Relaxed structures from a DFT study of the reaction C2H5* → H* + C2H4(g) (β-hydride elimination; the group's β H atom goes to the Si atom that bore the alkyl) at two bonded surface atoms (Si-C2H5 and C-H) on otherwise H-covered 4H-SiC(11-20)

They can include metastable forms and reference structures, such as a clean host or a free molecule. Learned potentials proposed many of the starting structures, and made any amorphous part.

A slab (C42H36Si40), relaxed in r2SCAN+rVV10 with the first 32 atoms held:
118
Lattice="10.6518 0 0 0 10.0684 0 0 0 25" pbc="T T F"
H 0.185 2.021 6
H 5.511 2.021 6
H 3.736 4.538 6
H 9.062 4.538 6
H 1.59 7.055 6
H 6.916 7.055 6
H 3.365 9.572 6
H 8.691 9.572 6
H 3.172 2.25 6.335
H 8.498 2.25 6.335
H 1.397 4.767 6.335
H 6.723 4.767 6.335
H 3.929 7.284 6.335
H 9.255 7.284 6.335
H 0.379 9.801 6.335
H 5.704 9.801 6.335
Si 2.663 0 7.217
Si 7.989 0 7.217
C 2.663 1.89 7.217
C 7.989 1.89 7.217
Si 0.888 2.517 7.217
Si 6.213 2.517 7.217
C 0.888 4.407 7.217
C 6.213 4.407 7.217
Si 4.438 5.034 7.217
Si 9.764 5.034 7.217
C 4.438 6.924 7.217
C 9.764 6.924 7.217
Si 0.888 7.551 7.217
Si 6.213 7.551 7.217
C 0.888 9.441 7.217
C 6.213 9.441 7.217
Si 5.316 0.004 8.737
Si 10.643 0.004 8.738
C 5.324 1.895 8.742
C 10.65 1.895 8.743
Si 3.554 2.522 8.739
Si 8.88 2.521 8.738
C 8.88 4.402 8.744
Si 1.785 5.037 8.74
Si 7.108 5.038 8.738
C 1.777 6.928 8.742
C 7.103 6.929 8.741
Si 3.547 7.554 8.739
Si 8.873 7.555 8.738
C 3.546 9.436 8.744
C 8.872 9.436 8.744
C 3.556 4.403 8.753
Si 2.658 0.005 10.276
Si 7.982 0.003 10.277
C 2.665 1.898 10.275
C 7.987 1.895 10.273
Si 0.891 2.52 10.277
Si 6.214 2.52 10.276
C 0.895 4.406 10.277
C 6.215 4.406 10.272
Si 4.441 5.036 10.296
Si 9.771 5.037 10.277
C 4.438 6.928 10.273
C 9.766 6.929 10.272
Si 0.887 7.553 10.277
Si 6.21 7.554 10.275
C 0.884 9.44 10.272
C 6.208 9.441 10.272
Si 5.318 0.006 11.809
Si 10.642 0.001 11.806
C 5.322 1.895 11.815
C 10.646 1.889 11.811
Si 3.554 2.525 11.815
Si 8.879 2.524 11.805
C 8.875 4.405 11.808
Si 1.783 5.036 11.818
Si 7.106 5.039 11.803
C 1.78 6.925 11.816
C 7.108 6.928 11.806
Si 3.551 7.557 11.806
Si 8.873 7.558 11.805
C 3.549 9.437 11.81
C 8.874 9.439 11.813
C 3.554 4.407 11.857
Si 2.65 0.003 13.328
Si 7.985 0.02 13.337
C 2.634 1.87 13.307
C 7.973 1.892 13.317
Si 0.886 2.518 13.332
Si 6.222 2.534 13.331
C 0.848 4.38 13.309
C 6.2 4.395 13.307
Si 9.759 5.046 13.333
C 4.471 6.939 13.308
C 9.778 6.918 13.315
Si 0.876 7.556 13.331
Si 6.218 7.569 13.324
C 0.905 9.415 13.308
C 6.242 9.43 13.309
Si 4.455 5.065 13.398
H 3.153 2.209 14.207
H 8.483 2.264 14.213
H 1.345 4.726 14.222
H 6.742 4.737 14.198
H 3.968 7.326 14.203
H 9.271 7.29 14.212
H 0.395 9.765 14.215
H 5.726 9.77 14.216
H 0.201 2.05 14.575
H 5.531 2.065 14.572
H 9.071 4.586 14.575
H 1.56 7.094 14.577
H 6.913 7.101 14.561
H 3.336 9.615 14.573
H 8.671 9.624 14.578
C 3.769 4.71 15.13
H 3.434 3.682 15.274
H 2.888 5.344 15.268
H 5.174 6.079 16.105
H 5.656 4.386 16.181
C 4.797 5.059 16.213
H 4.355 4.977 17.208

A slab (C40H32Si40), relaxed in r2SCAN+rVV10 with the first 32 atoms held:
112
Lattice="10.6518 0 0 0 10.0684 0 0 0 25" pbc="T T F"
H 0.185 2.021 6
H 5.511 2.021 6
H 3.736 4.538 6
H 9.062 4.538 6
H 1.59 7.055 6
H 6.916 7.055 6
H 3.365 9.572 6
H 8.691 9.572 6
H 3.172 2.25 6.335
H 8.498 2.25 6.335
H 1.397 4.767 6.335
H 6.723 4.767 6.335
H 3.929 7.284 6.335
H 9.255 7.284 6.335
H 0.379 9.801 6.335
H 5.704 9.801 6.335
Si 2.663 0 7.217
Si 7.989 0 7.217
C 2.663 1.89 7.217
C 7.989 1.89 7.217
Si 0.888 2.517 7.217
Si 6.213 2.517 7.217
C 0.888 4.407 7.217
C 6.213 4.407 7.217
Si 4.438 5.034 7.217
Si 9.764 5.034 7.217
C 4.438 6.924 7.217
C 9.764 6.924 7.217
Si 0.888 7.551 7.217
Si 6.213 7.551 7.217
C 0.888 9.441 7.217
C 6.213 9.441 7.217
Si 5.317 0.004 8.739
Si 10.643 0.004 8.738
C 5.325 1.895 8.743
C 10.65 1.895 8.743
Si 3.555 2.521 8.739
Si 8.881 2.521 8.739
C 3.555 4.402 8.745
C 8.881 4.402 8.745
Si 1.784 5.038 8.739
Si 7.11 5.038 8.738
C 1.776 6.929 8.743
C 7.102 6.929 8.743
Si 3.546 7.555 8.739
Si 8.872 7.555 8.739
C 3.546 9.436 8.745
C 8.872 9.436 8.745
Si 2.658 0.003 10.278
Si 7.984 0.003 10.279
C 2.664 1.895 10.275
C 7.989 1.895 10.275
Si 0.89 2.52 10.278
Si 6.216 2.52 10.278
C 0.892 4.406 10.274
C 6.218 4.406 10.274
Si 4.443 5.037 10.279
Si 9.769 5.037 10.278
C 4.438 6.93 10.275
C 9.763 6.929 10.275
Si 0.885 7.554 10.278
Si 6.211 7.554 10.278
C 0.883 9.441 10.274
C 6.209 9.441 10.274
Si 5.318 0.004 11.81
Si 10.644 0.003 11.811
C 5.323 1.893 11.814
C 10.649 1.892 11.814
Si 3.555 2.524 11.81
Si 8.881 2.524 11.81
C 3.552 4.405 11.816
C 8.878 4.405 11.816
Si 1.783 5.038 11.81
Si 7.108 5.038 11.81
C 1.778 6.927 11.814
C 7.104 6.927 11.814
Si 3.546 7.558 11.81
Si 8.872 7.558 11.81
C 3.549 9.439 11.816
C 8.875 9.439 11.816
Si 2.657 0.016 13.339
Si 7.983 0.016 13.339
C 2.645 1.888 13.319
C 7.971 1.888 13.319
Si 0.893 2.526 13.335
Si 6.219 2.526 13.335
C 0.863 4.388 13.313
C 6.189 4.388 13.313
Si 9.77 5.05 13.339
Si 4.444 5.05 13.34
C 4.456 6.923 13.319
C 9.782 6.922 13.319
Si 0.882 7.56 13.335
Si 6.208 7.56 13.335
C 0.912 9.422 13.313
C 6.238 9.423 13.313
H 3.153 2.259 14.217
H 8.478 2.259 14.217
H 1.378 4.735 14.219
H 6.704 4.735 14.219
H 3.949 7.293 14.217
H 9.274 7.293 14.217
H 0.398 9.769 14.219
H 5.723 9.769 14.219
H 0.203 2.057 14.575
H 5.529 2.057 14.575
H 3.758 4.586 14.58
H 9.084 4.586 14.58
H 1.572 7.091 14.575
H 6.898 7.091 14.575
H 3.343 9.621 14.58
H 8.669 9.62 14.58
